Relaxed structures from a DFT study of the reaction O-H* + HfCl4 → O-HfCl3* + HCl (first ligand exchange) on α-cristobalite SiO2(101) with 4.9 single silanols per nm²

They can include metastable forms and reference structures, such as a clean host or a free molecule. Learned potentials proposed many of the starting structures, and made any amorphous part.

A slab (Cl4H16HfO64Si32), relaxed in r2SCAN+rVV10 with the first 40 atoms held:
117
Lattice="12.8567 0 0 -2.0524 12.6918 0 0 0 25" pbc="T T F"
H 7.08 2.814 6
H 3.353 5.987 6
H -0.375 9.16 6
H 8.755 12.333 6
H 1.73 0.184 6.474
H 10.859 3.357 6.474
H 7.132 6.53 6.474
H 3.405 9.703 6.474
O 5.86 1.102 7.332
O 2.133 4.275 7.332
O 11.262 7.448 7.332
O 7.535 10.621 7.332
Si 6.589 2.542 7.355
Si 2.862 5.715 7.355
Si -0.866 8.888 7.355
Si 8.264 12.061 7.355
Si 2.254 0.295 7.843
O 9.267 0.518 7.774
Si 11.383 3.467 7.843
O 5.539 3.691 7.774
Si 7.656 6.64 7.843
O 1.812 6.864 7.774
Si 3.929 9.813 7.843
O 10.941 10.037 7.774
O 0 2.816 7.898
O 9.129 5.989 7.898
O 5.402 9.162 7.898
O 1.675 12.335 7.898
Si 5.232 0.017 8.345
O 2.383 1.84 8.29
Si 1.505 3.19 8.345
O 11.512 5.013 8.29
Si 10.634 6.363 8.345
O 7.785 8.186 8.29
Si 6.907 9.536 8.345
O 4.058 11.358 8.29
O 7.806 2.577 8.414
O 4.078 5.75 8.414
O 0.351 8.923 8.414
O 9.481 12.096 8.414
Si 1.647 8.065 8.848
Si 10.782 11.24 8.849
Si 9.104 1.716 8.861
O 10.407 2.671 8.865
Si 5.377 4.894 8.858
O 6.682 5.845 8.863
O 2.953 9.019 8.866
O -0.773 12.195 8.863
O 5.221 0.665 9.823
O 1.523 3.836 9.817
O 10.636 6.99 9.831
O 6.987 10.176 9.82
O 1.417 7.497 10.341
O 10.616 10.663 10.348
O 8.911 1.143 10.367
O 5.174 4.355 10.369
O 0.07 2.162 11.227
O 5.561 8.433 11.154
Si 6.33 9.855 11.249
Si 4.588 0.407 11.28
Si 0.853 3.581 11.257
O 9.266 5.288 11.292
Si 10.006 6.731 11.293
O 1.751 11.677 11.258
O -0.16 4.786 11.602
O 5.263 11.03 11.573
O 3.595 1.599 11.695
O 8.972 7.921 11.65
Si 9.392 1.307 11.911
Si 5.659 4.538 11.908
Si 1.932 7.674 11.863
Si 11.071 10.879 11.885
O 3.412 7.055 12.012
O 10.879 0.729 12.128
O 7.131 3.921 12.101
O 2.07 9.245 12.248
O -0.315 10.257 12.167
O 5.799 0.343 12.346
O 9.457 2.858 12.342
O 5.767 6.092 12.347
Si 4.941 7.475 12.306
O -1.641 12.443 12.262
Si 12.422 1.126 12.375
O 2.019 3.596 12.369
Si 8.672 4.269 12.415
O 11.192 6.791 12.388
O 7.443 9.875 12.412
Si 1.237 10.611 12.355
Si 5.042 12.164 12.693
O 8.375 0.432 12.842
Si 3.335 2.766 12.802
Si -0.369 5.904 12.761
O 0.919 6.886 12.838
Si 8.794 9.056 12.803
O 10.019 10.111 12.823
O 4.618 3.746 12.856
O 5.113 8.355 13.669
O -0.215 1.813 13.832
O 1.538 11.306 13.842
O 8.81 4.957 13.878
H 4.941 10.313 13.957
O 4.666 11.253 14.067
H 0.677 1.773 14.205
O 2.922 2.144 14.238
O -0.716 5.192 14.176
H 9.696 5.022 14.257
O 8.705 8.416 14.276
H -0.344 4.323 14.358
H 8.28 7.562 14.389
H 4.49 8.211 14.403
H 0.755 11.491 14.385
H 3.632 1.779 14.791
Cl 5.645 1.076 15.319
Cl 2.862 9.034 15.553
Hf 3.128 11.436 15.727
Cl 1.037 11.866 16.734
Cl 4.559 11.278 17.528

A slab (Cl4H16HfO64Si32), relaxed in r2SCAN+rVV10 with the first 40 atoms held:
117
Lattice="12.8567 0 0 -2.0524 12.6918 0 0 0 25" pbc="T T F"
H 7.08 2.814 6
H 3.353 5.987 6
H -0.375 9.16 6
H 8.755 12.333 6
H 1.73 0.184 6.474
H 10.859 3.357 6.474
H 7.132 6.53 6.474
H 3.405 9.703 6.474
O 5.86 1.102 7.332
O 2.133 4.275 7.332
O 11.262 7.448 7.332
O 7.535 10.621 7.332
Si 6.589 2.542 7.355
Si 2.862 5.715 7.355
Si -0.866 8.888 7.355
Si 8.264 12.061 7.355
Si 2.254 0.295 7.843
O 9.267 0.518 7.774
Si 11.383 3.467 7.843
O 5.539 3.691 7.774
Si 7.656 6.64 7.843
O 1.812 6.864 7.774
Si 3.929 9.813 7.843
O 10.941 10.037 7.774
O 0 2.816 7.898
O 9.129 5.989 7.898
O 5.402 9.162 7.898
O 1.675 12.335 7.898
Si 5.232 0.017 8.345
O 2.383 1.84 8.29
Si 1.505 3.19 8.345
O 11.512 5.013 8.29
Si 10.634 6.363 8.345
O 7.785 8.186 8.29
Si 6.907 9.536 8.345
O 4.058 11.358 8.29
O 7.806 2.577 8.414
O 4.078 5.75 8.414
O 0.351 8.923 8.414
O 9.481 12.096 8.414
Si 1.645 8.065 8.848
Si 10.778 11.237 8.849
Si 9.107 1.719 8.855
O 10.408 2.674 8.864
Si 5.378 4.896 8.858
O 6.682 5.847 8.863
O 2.954 9.015 8.867
O -0.774 12.19 8.863
O 5.235 0.623 9.844
O 1.543 3.828 9.824
O 10.658 7.005 9.822
O 6.974 10.161 9.828
O 1.4 7.486 10.335
O 10.556 10.658 10.336
O 8.923 1.154 10.36
O 5.19 4.372 10.377
O 0.132 2.113 11.219
O 9.258 5.298 11.235
O 5.519 8.468 11.207
Si 4.603 0.368 11.307
Si 0.888 3.544 11.266
Si 10.014 6.732 11.272
Si 6.329 9.871 11.268
O 1.747 11.657 11.305
O -0.155 4.726 11.614
O 8.979 7.913 11.637
O 5.288 11.068 11.591
O 3.627 1.591 11.689
Si 9.432 1.344 11.889
Si 5.674 4.555 11.916
Si 1.913 7.644 11.858
Si 11.074 10.831 11.859
O 3.395 7.013 11.986
O -0.321 10.167 12.015
O 10.907 0.739 12.104
O 7.151 3.951 12.121
O 9.507 2.897 12.312
Si 4.901 7.474 12.323
O 2.049 9.195 12.295
O -1.627 12.39 12.256
O 5.807 0.342 12.393
Si 12.461 1.082 12.361
O 2.046 3.569 12.392
Si 8.701 4.294 12.386
O 5.759 6.109 12.379
O 11.191 6.748 12.38
O 7.452 9.871 12.42
Si 1.198 10.57 12.379
Si 5.095 12.213 12.705
O 8.401 0.514 12.833
Si 3.375 2.746 12.801
Si -0.375 5.856 12.755
O 0.916 6.832 12.836
Si 8.796 9.035 12.801
O 10.032 10.076 12.827
O 4.644 3.746 12.858
O 4.992 8.363 13.698
O -0.182 1.776 13.819
O 8.891 5.009 13.837
O 1.369 11.249 13.84
H 4.944 10.384 13.986
O 4.908 11.353 14.129
H 0.695 1.677 14.214
H 9.786 5.009 14.203
O -0.734 5.147 14.173
O 3.02 2.118 14.252
H -0.382 4.265 14.335
H 8.513 7.399 14.292
O 8.659 8.35 14.253
H 4.621 8.024 14.519
H 1.622 10.69 14.583
H 3.701 1.617 14.715
Cl 6.091 1.239 15.483
Cl 3.296 9.856 16.179
Hf 4.638 11.821 16.341
Cl 6.904 11.438 16.556
Cl 4.077 12.272 18.546

A slab (Cl4H16HfO64Si32), relaxed in r2SCAN+rVV10 with the first 40 atoms held:
117
Lattice="12.8567 0 0 -2.0524 12.6918 0 0 0 25" pbc="T T F"
H 7.08 2.814 6
H 3.353 5.987 6
H -0.375 9.16 6
H 8.755 12.333 6
H 1.73 0.184 6.474
H 10.859 3.357 6.474
H 7.132 6.53 6.474
H 3.405 9.703 6.474
O 5.86 1.102 7.332
O 2.133 4.275 7.332
O 11.262 7.448 7.332
O 7.535 10.621 7.332
Si 6.589 2.542 7.355
Si 2.862 5.715 7.355
Si -0.866 8.888 7.355
Si 8.264 12.061 7.355
Si 2.254 0.294 7.843
O 9.266 0.518 7.774
Si 11.383 3.467 7.843
O 5.539 3.691 7.774
Si 7.656 6.64 7.843
O 1.812 6.864 7.774
Si 3.929 9.813 7.843
O 10.942 10.037 7.774
O 0 2.816 7.898
O 9.129 5.989 7.898
O 5.402 9.162 7.898
O 1.675 12.335 7.898
Si 5.232 0.017 8.345
O 2.383 1.84 8.29
Si 1.505 3.19 8.345
O 11.512 5.013 8.29
Si 10.634 6.363 8.345
O 7.785 8.186 8.29
Si 6.907 9.536 8.345
O 4.058 11.358 8.29
O 7.806 2.577 8.414
O 4.078 5.75 8.414
O 0.351 8.923 8.414
O 9.48 12.096 8.414
Si 1.655 8.067 8.849
Si 9.103 1.716 8.862
O 10.407 2.671 8.867
Si 5.374 4.893 8.853
O 6.683 5.841 8.864
O 2.952 9.028 8.862
Si 10.779 11.238 8.851
O -0.775 12.193 8.864
O 5.232 0.683 9.815
O 1.493 3.817 9.831
O 10.654 6.963 9.844
O 6.981 10.209 9.803
O 10.597 10.643 10.343
O 8.898 1.148 10.368
O 5.141 4.343 10.353
O 1.498 7.504 10.352
O 5.595 8.428 11.116
Si 6.32 9.872 11.223
O 1.683 11.738 11.204
Si 4.574 0.434 11.261
O 0.061 2.197 11.332
Si 0.856 3.61 11.299
O 9.268 5.284 11.329
Si 10.034 6.713 11.311
O 9 7.914 11.638
O 5.228 11.01 11.571
O 3.611 1.648 11.677
O -0.12 4.845 11.652
Si 9.375 1.279 11.915
Si 5.675 4.516 11.872
Si 2.008 7.752 11.87
Si 11.065 10.86 11.876
O 7.137 3.856 11.996
O 10.862 0.693 12.11
O 3.487 7.161 12.112
O -0.316 10.244 12.142
O 2.117 9.338 12.192
O -1.657 12.425 12.237
O 5.769 0.32 12.34
O 5.835 6.071 12.289
Si 5.049 7.476 12.319
Si 1.223 10.661 12.314
Si 12.396 1.1 12.414
O 9.443 2.822 12.388
O 2.049 3.637 12.384
Si 8.655 4.231 12.4
O 11.199 6.784 12.427
O 7.459 9.926 12.363
Si 5.008 12.141 12.698
O 8.351 0.402 12.836
Si 3.358 2.793 12.807
Si -0.301 5.983 12.801
O 0.964 6.995 12.831
Si 8.77 9.063 12.757
O 10.035 10.066 12.835
O 4.649 3.765 12.865
O 5.329 8.292 13.707
O 8.776 4.96 13.848
O 1.512 11.373 13.794
O 12.541 1.665 13.92
H 4.863 10.283 13.98
H 6.21 8.195 14.1
O 4.631 11.234 14.07
O 2.96 2.158 14.239
O 8.388 8.389 14.187
H 0.57 1.807 14.276
O -0.524 5.35 14.269
H 0.73 11.682 14.279
H 8.841 7.579 14.444
H 8.972 4.418 14.615
H 3.68 1.794 14.783
H 0.244 5.163 14.811
Cl 5.66 1.062 15.315
Cl 2.806 9.067 15.438
Hf 3.052 11.412 15.711
Cl 0.957 11.94 16.673
Cl 4.432 11.242 17.558

A slab (Cl3H15HfO64Si32), relaxed in r2SCAN+rVV10 with the first 40 atoms held:
115
Lattice="12.8567 0 0 -2.0524 12.6918 0 0 0 25" pbc="T T F"
H 7.08 2.814 6
H 3.353 5.987 6
H -0.375 9.16 6
H 8.755 12.333 6
H 1.73 0.184 6.474
H 10.859 3.357 6.474
H 7.132 6.53 6.474
H 3.405 9.703 6.474
O 5.86 1.102 7.332
O 2.133 4.275 7.332
O 11.262 7.448 7.332
O 7.535 10.621 7.332
Si 6.589 2.542 7.355
Si 2.862 5.715 7.355
Si -0.866 8.888 7.355
Si 8.264 12.061 7.355
Si 2.254 0.295 7.843
O 9.267 0.518 7.774
Si 11.383 3.467 7.843
O 5.539 3.691 7.774
Si 7.656 6.64 7.843
O 1.812 6.864 7.774
Si 3.929 9.813 7.843
O 10.941 10.037 7.774
O 0 2.816 7.898
O 9.129 5.989 7.898
O 5.402 9.162 7.898
O 1.675 12.335 7.898
Si 5.232 0.017 8.345
O 2.383 1.84 8.29
Si 1.505 3.19 8.345
O 11.512 5.013 8.29
Si 10.634 6.363 8.345
O 7.785 8.186 8.29
Si 6.907 9.536 8.345
O 4.058 11.358 8.29
O 7.806 2.577 8.414
O 4.078 5.75 8.414
O 0.351 8.923 8.414
O 9.481 12.096 8.414
Si 1.644 8.062 8.845
Si 9.105 1.719 8.857
O 10.408 2.673 8.865
Si 5.378 4.896 8.857
O 6.682 5.847 8.863
O 2.951 9.016 8.866
Si 10.783 11.238 8.854
O -0.774 12.197 8.861
O 5.225 0.656 9.831
O 1.528 3.833 9.819
O 10.649 7.001 9.824
O 6.966 10.164 9.827
O 1.398 7.457 10.319
O 8.91 1.155 10.365
O 5.186 4.368 10.374
O 10.623 10.664 10.354
O 0.064 2.157 11.219
O 9.232 5.316 11.25
O 5.494 8.485 11.203
Si 4.568 0.412 11.282
Si 0.846 3.575 11.252
Si 9.994 6.748 11.273
Si 6.307 9.885 11.266
O 1.727 11.689 11.262
O -0.178 4.776 11.584
O 8.968 7.944 11.619
O 5.273 11.092 11.581
O 3.584 1.624 11.677
Si 1.906 7.647 11.839
Si 9.39 1.345 11.904
Si 5.656 4.568 11.914
Si 11.081 10.876 11.896
O 3.383 7.015 11.998
O 10.867 0.749 12.135
O 7.127 3.957 12.139
O 2.052 9.213 12.201
O -0.309 10.258 12.174
O 9.469 2.901 12.317
Si 4.89 7.486 12.324
O -1.657 12.445 12.264
O 5.763 0.383 12.379
Si 12.416 1.127 12.373
O 2.002 3.596 12.378
Si 8.677 4.306 12.398
O 5.754 6.124 12.357
O 11.165 6.776 12.387
O 7.429 9.888 12.421
Si 1.251 10.604 12.373
Si -0.393 5.886 12.747
Si 5.034 12.223 12.699
O 8.353 0.511 12.844
Si 3.335 2.783 12.792
O 0.894 6.869 12.83
Si 8.783 9.06 12.789
O 10.01 10.112 12.821
O 4.608 3.774 12.853
O 5.002 8.363 13.698
O -0.22 1.833 13.824
O 8.873 5.016 13.85
O 1.647 11.207 13.824
H 4.986 10.459 14.104
O 4.667 11.382 14.1
H 0.65 1.725 14.231
O 2.974 2.162 14.243
H 9.771 5.021 14.209
O -0.74 5.155 14.156
O 8.655 8.368 14.239
H -0.396 4.265 14.296
H 8.508 7.418 14.28
H 4.613 8.058 14.524
H 3.696 1.926 14.843
Hf 2.708 11.563 15.381
Cl 5.642 1.072 15.626
Cl 3.603 9.598 16.335
Cl 0.97 11.871 16.898

A slab (Cl3H15HfO64Si32), relaxed in r2SCAN+rVV10 with the first 40 atoms held:
115
Lattice="12.8567 0 0 -2.0524 12.6918 0 0 0 25" pbc="T T F"
H 7.08 2.814 6
H 3.353 5.987 6
H -0.375 9.16 6
H 8.755 12.333 6
H 1.73 0.184 6.474
H 10.859 3.357 6.474
H 7.132 6.53 6.474
H 3.405 9.703 6.474
O 5.86 1.102 7.332
O 2.133 4.275 7.332
O 11.262 7.448 7.332
O 7.535 10.621 7.332
Si 6.589 2.542 7.355
Si 2.862 5.715 7.355
Si -0.866 8.888 7.355
Si 8.264 12.061 7.355
Si 2.254 0.295 7.843
O 9.267 0.518 7.774
Si 11.383 3.467 7.843
O 5.539 3.691 7.774
Si 7.656 6.64 7.843
O 1.812 6.864 7.774
Si 3.929 9.813 7.843
O 10.941 10.037 7.774
O 0 2.816 7.898
O 9.129 5.989 7.898
O 5.402 9.162 7.898
O 1.675 12.335 7.898
Si 5.232 0.017 8.345
O 2.383 1.84 8.29
Si 1.505 3.19 8.345
O 11.512 5.013 8.29
Si 10.634 6.363 8.345
O 7.785 8.186 8.29
Si 6.907 9.536 8.345
O 4.058 11.358 8.29
O 7.806 2.577 8.414
O 4.078 5.75 8.414
O 0.351 8.923 8.414
O 9.481 12.096 8.414
Si 1.649 8.063 8.849
Si 9.105 1.718 8.856
O 10.407 2.673 8.865
Si 5.379 4.895 8.853
O 6.681 5.849 8.862
O 2.951 9.022 8.863
Si 10.782 11.237 8.855
O -0.776 12.196 8.862
O 5.218 0.665 9.826
O 1.513 3.826 9.824
O 10.65 7.002 9.825
O 6.947 10.194 9.814
O 1.453 7.464 10.334
O 8.905 1.146 10.358
O 5.199 4.343 10.361
O 10.612 10.657 10.355
O 5.469 8.516 11.177
Si 6.265 9.924 11.242
Si 4.543 0.449 11.274
O 0.045 2.18 11.26
Si 0.835 3.595 11.266
O 9.222 5.33 11.258
Si 9.987 6.759 11.271
O 1.684 11.738 11.263
O -0.176 4.812 11.588
O 8.96 7.961 11.602
O 5.23 11.123 11.572
O 3.573 1.677 11.653
Si 9.383 1.341 11.896
Si 5.675 4.571 11.895
Si 1.934 7.695 11.862
Si 11.069 10.869 11.898
O 10.853 0.733 12.133
O 7.137 3.946 12.149
O 3.413 7.096 12.101
O 2.055 9.269 12.189
O -0.321 10.26 12.183
O 9.485 2.9 12.289
O 5.804 6.138 12.272
Si 4.951 7.503 12.34
O -1.676 12.438 12.258
O 5.736 0.425 12.375
Si 12.399 1.121 12.388
O 1.993 3.629 12.389
Si 8.687 4.3 12.399
O 11.151 6.802 12.395
O 7.405 9.944 12.384
Si 1.234 10.645 12.379
Si -0.388 5.932 12.744
Si 8.732 9.087 12.748
Si 5 12.254 12.695
O 8.331 0.527 12.837
Si 3.336 2.823 12.787
O 4.607 3.82 12.844
O 0.892 6.92 12.825
O 9.998 10.089 12.827
O 5.154 8.269 13.769
O 1.618 11.256 13.824
O -0.248 1.786 13.857
O 8.919 4.982 13.858
O 4.613 11.437 14.099
O 3.006 2.184 14.236
H 9.816 4.921 14.214
O -0.736 5.218 14.164
H 6.011 8.151 14.201
O 8.379 8.38 14.168
H 4.916 10.513 14.156
H 0.605 1.642 14.285
H -0.287 4.394 14.381
H 8.785 7.53 14.367
H 3.739 2.022 14.848
Hf 2.645 11.7 15.392
Cl 5.676 1.174 15.623
Cl 3.541 9.821 16.445
Cl 0.849 12.12 16.818

A slab (Cl3H15HfO64Si32), relaxed in r2SCAN+rVV10 with the first 40 atoms held:
115
Lattice="12.8567 0 0 -2.0524 12.6918 0 0 0 25" pbc="T T F"
H 7.08 2.814 6
H 3.353 5.987 6
H -0.375 9.16 6
H 8.755 12.333 6
H 1.73 0.184 6.474
H 10.859 3.357 6.474
H 7.132 6.53 6.474
H 3.405 9.703 6.474
O 5.86 1.102 7.332
O 2.133 4.275 7.332
O 11.262 7.448 7.332
O 7.535 10.621 7.332
Si 6.589 2.542 7.355
Si 2.862 5.715 7.355
Si -0.866 8.888 7.355
Si 8.264 12.061 7.355
Si 2.254 0.295 7.843
O 9.267 0.518 7.774
Si 11.383 3.467 7.843
O 5.539 3.691 7.774
Si 7.656 6.64 7.843
O 1.812 6.864 7.774
Si 3.929 9.813 7.843
O 10.941 10.037 7.774
O 0 2.816 7.898
O 9.129 5.989 7.898
O 5.402 9.162 7.898
O 1.675 12.335 7.898
Si 5.232 0.017 8.345
O 2.383 1.84 8.29
Si 1.505 3.19 8.345
O 11.512 5.013 8.29
Si 10.634 6.363 8.345
O 7.785 8.186 8.29
Si 6.907 9.536 8.345
O 4.058 11.358 8.29
O 7.806 2.577 8.414
O 4.078 5.75 8.414
O 0.351 8.923 8.414
O 9.481 12.096 8.414
Si 9.1 1.718 8.851
O 10.407 2.669 8.865
Si 5.379 4.892 8.857
O 6.68 5.848 8.862
Si 1.652 8.069 8.856
O 2.954 9.022 8.863
Si 10.782 11.237 8.852
O -0.776 12.196 8.863
O 5.281 0.652 9.816
O 1.511 3.805 9.84
O 10.641 7 9.828
O 6.931 10.185 9.818
O 8.853 1.143 10.339
O 10.621 10.646 10.349
O 5.193 4.334 10.361
O 1.464 7.551 10.377
Si 4.558 0.484 11.235
O 5.44 8.544 11.227
Si 6.228 9.959 11.246
O -0.06 2.285 11.311
Si 0.838 3.632 11.295
O 9.186 5.36 11.272
Si 9.965 6.781 11.274
O 1.663 11.786 11.259
O 3.58 1.741 11.452
O 5.208 11.176 11.541
O -0.093 4.914 11.601
O 8.953 8.001 11.595
Si 9.326 1.343 11.873
Si 5.641 4.558 11.905
Si 1.916 7.793 11.916
Si 11.028 10.926 11.893
O 10.787 0.695 12.069
O 9.467 2.907 12.247
O 7.113 3.96 12.174
O 3.378 7.181 12.189
O -0.354 10.354 12.24
O -1.723 12.51 12.174
O 5.737 6.128 12.269
O 2.031 9.371 12.287
O 5.699 0.47 12.378
Si 12.305 1.158 12.361
O 1.987 3.575 12.434
Si 8.67 4.304 12.401
O 11.122 6.82 12.404
Si 4.938 7.522 12.391
O 7.373 9.979 12.387
Si 1.191 10.737 12.395
Si 3.345 2.737 12.714
Si 8.705 9.129 12.737
Si 4.954 12.27 12.712
O 8.28 0.565 12.838
O 4.579 3.776 12.843
Si -0.387 6.003 12.765
O 9.959 10.147 12.819
O 0.848 7.044 12.868
O 12.512 1.814 13.834
O 5.197 8.226 13.837
O 8.924 4.953 13.87
O 1.522 11.46 13.869
O 3.186 1.8 14.015
H 2.468 11.387 14.117
O 4.543 11.491 14.083
H 9.829 4.907 14.205
O -0.729 5.274 14.176
H 6.099 8.169 14.181
O 8.355 8.422 14.159
H 4.938 10.629 14.263
H 8.818 7.613 14.398
H -0.186 4.534 14.466
H 12.45 1.227 14.597
Cl -1.215 11.791 15.302
Hf 2.749 0.499 15.367
Cl 2.547 12.502 16.597
Cl 1.821 2.015 16.881

A slab (Cl3H15HfO64Si32), relaxed in r2SCAN+rVV10 with the first 40 atoms held:
115
Lattice="12.8567 0 0 -2.0524 12.6918 0 0 0 25" pbc="T T F"
H 7.08 2.814 6
H 3.353 5.987 6
H -0.375 9.16 6
H 8.755 12.333 6
H 1.73 0.184 6.474
H 10.859 3.357 6.474
H 7.132 6.53 6.474
H 3.405 9.703 6.474
O 5.86 1.102 7.332
O 2.133 4.275 7.332
O 11.262 7.448 7.332
O 7.535 10.621 7.332
Si 6.589 2.542 7.355
Si 2.862 5.715 7.355
Si -0.866 8.888 7.355
Si 8.264 12.061 7.355
Si 2.254 0.294 7.843
O 9.266 0.518 7.774
Si 11.383 3.467 7.843
O 5.539 3.691 7.774
Si 7.656 6.64 7.843
O 1.812 6.864 7.774
Si 3.929 9.813 7.843
O 10.942 10.037 7.774
O 0 2.816 7.898
O 9.129 5.989 7.898
O 5.402 9.162 7.898
O 1.675 12.335 7.898
Si 5.232 0.017 8.345
O 2.383 1.84 8.29
Si 1.505 3.19 8.345
O 11.512 5.013 8.29
Si 10.634 6.363 8.345
O 7.785 8.186 8.29
Si 6.907 9.536 8.345
O 4.058 11.358 8.29
O 7.806 2.577 8.414
O 4.078 5.75 8.414
O 0.351 8.923 8.414
O 9.48 12.096 8.414
Si 1.65 8.064 8.848
Si 9.104 1.717 8.855
O 10.407 2.673 8.865
Si 5.379 4.894 8.854
O 6.681 5.849 8.863
O 2.951 9.022 8.864
Si 10.782 11.237 8.854
O -0.776 12.196 8.862
O 5.223 0.668 9.825
O 1.51 3.827 9.825
O 10.644 6.999 9.828
O 6.949 10.196 9.813
O 1.456 7.465 10.334
O 8.905 1.136 10.353
O 5.197 4.341 10.36
O 10.617 10.653 10.351
O 5.48 8.514 11.179
Si 6.269 9.925 11.241
Si 4.55 0.454 11.273
O 0.041 2.194 11.271
Si 0.837 3.604 11.27
O 9.222 5.339 11.281
Si 9.989 6.766 11.281
O 1.69 11.743 11.261
O -0.165 4.828 11.598
O 8.969 7.973 11.617
O 5.229 11.121 11.572
O 3.579 1.681 11.652
Si 9.391 1.334 11.888
Si 5.681 4.565 11.892
Si 1.948 7.701 11.857
Si 11.082 10.875 11.89
O 10.86 0.721 12.123
O 7.141 3.934 12.14
O 3.423 7.096 12.095
O 2.072 9.277 12.178
O -0.31 10.259 12.176
O -1.657 12.446 12.237
O 9.496 2.894 12.272
O 5.814 6.132 12.268
Si 4.962 7.498 12.339
O 5.742 0.428 12.376
Si 12.403 1.118 12.387
O 2 3.635 12.389
Si 8.691 4.288 12.404
O 11.158 6.814 12.399
O 7.41 9.954 12.384
Si 1.244 10.647 12.374
Si 5.005 12.256 12.693
O 8.34 0.524 12.833
Si 3.341 2.825 12.787
O 4.614 3.818 12.846
Si -0.377 5.951 12.75
O 0.904 6.937 12.827
Si 8.741 9.109 12.754
O 10.011 10.106 12.827
O 5.165 8.258 13.769
O 1.627 11.252 13.822
O -0.253 1.759 13.865
O 8.91 4.935 13.877
O 4.62 11.443 14.101
O 3.008 2.184 14.235
H 9.804 4.877 14.238
O -0.724 5.256 14.178
H 6.015 8.128 14.21
O 8.38 8.433 14.187
H 4.938 10.525 14.167
H 0.605 1.631 14.287
H -0.199 4.503 14.464
H 8.899 7.683 14.491
H 3.742 2.012 14.843
Hf 2.652 11.688 15.392
Cl 5.663 1.168 15.637
Cl 3.563 9.81 16.437
Cl 0.854 12.079 16.824

A slab (Cl4H16HfO64Si32), relaxed in r2SCAN+rVV10 with the first 40 atoms held:
117
Lattice="12.8567 0 0 -2.0524 12.6918 0 0 0 25" pbc="T T F"
H 7.08 2.814 6
H 3.353 5.987 6
H -0.375 9.16 6
H 8.755 12.333 6
H 1.73 0.184 6.474
H 10.859 3.357 6.474
H 7.132 6.53 6.474
H 3.405 9.703 6.474
O 5.86 1.102 7.332
O 2.133 4.275 7.332
O 11.262 7.448 7.332
O 7.535 10.621 7.332
Si 6.589 2.542 7.355
Si 2.862 5.715 7.355
Si -0.866 8.888 7.355
Si 8.264 12.061 7.355
Si 2.254 0.295 7.843
O 9.267 0.518 7.774
Si 11.383 3.467 7.843
O 5.539 3.691 7.774
Si 7.656 6.64 7.843
O 1.812 6.864 7.774
Si 3.929 9.813 7.843
O 10.941 10.037 7.774
O 0 2.816 7.898
O 9.129 5.989 7.898
O 5.402 9.162 7.898
O 1.675 12.335 7.898
Si 5.232 0.017 8.345
O 2.383 1.84 8.29
Si 1.505 3.19 8.345
O 11.512 5.013 8.29
Si 10.634 6.363 8.345
O 7.785 8.186 8.29
Si 6.907 9.536 8.345
O 4.058 11.358 8.29
O 7.806 2.577 8.414
O 4.078 5.75 8.414
O 0.351 8.923 8.414
O 9.481 12.096 8.414
Si 1.647 8.065 8.848
Si 10.782 11.24 8.849
Si 9.104 1.716 8.861
O 10.407 2.671 8.865
Si 5.377 4.893 8.858
O 6.682 5.845 8.863
O 2.952 9.019 8.866
O -0.773 12.195 8.863
O 5.221 0.665 9.823
O 1.525 3.838 9.816
O 10.634 6.989 9.832
O 6.985 10.175 9.82
O 1.418 7.497 10.341
O 10.617 10.666 10.349
O 8.912 1.141 10.365
O 5.173 4.354 10.369
O 0.065 2.165 11.22
O 5.554 8.435 11.155
Si 6.326 9.857 11.249
Si 4.586 0.409 11.279
Si 0.85 3.584 11.253
O 9.254 5.296 11.296
Si 10.002 6.736 11.295
O 1.75 11.678 11.259
O -0.163 4.79 11.594
O 8.975 7.932 11.649
O 5.261 11.034 11.573
O 3.593 1.602 11.692
Si 9.391 1.311 11.909
Si 5.655 4.538 11.908
Si 1.928 7.675 11.865
Si 11.07 10.886 11.886
O 3.408 7.057 12.019
O 10.878 0.732 12.132
O 7.126 3.919 12.106
O 2.066 9.247 12.249
O -0.317 10.262 12.171
O 5.796 0.345 12.347
O 9.457 2.862 12.334
O 5.764 6.093 12.344
Si 4.938 7.476 12.308
O -1.641 12.45 12.261
Si 12.421 1.133 12.373
O 2.014 3.597 12.366
Si 8.667 4.271 12.417
O 11.188 6.79 12.39
O 7.436 9.876 12.414
Si 1.235 10.613 12.356
Si 5.041 12.168 12.693
O 8.373 0.437 12.841
Si 3.33 2.768 12.799
Si -0.373 5.902 12.759
O 0.913 6.888 12.838
Si 8.793 9.065 12.804
O 10.016 10.122 12.824
O 4.611 3.749 12.856
O 5.116 8.352 13.674
O -0.21 1.828 13.826
O 1.539 11.309 13.844
O 8.804 4.949 13.883
H 4.946 10.32 13.961
O 4.666 11.258 14.067
H 0.683 1.789 14.196
O 2.913 2.143 14.234
O -0.713 5.179 14.17
H -0.371 4.292 14.326
H 9.691 5.037 14.254
O 8.714 8.43 14.279
H 8.219 7.618 14.414
H 4.483 8.218 14.402
H 0.756 11.489 14.388
H 3.621 1.779 14.79
Cl 5.635 1.081 15.324
Cl 2.865 9.036 15.551
Hf 3.122 11.44 15.726
Cl 1.03 11.865 16.732
Cl 4.549 11.284 17.53
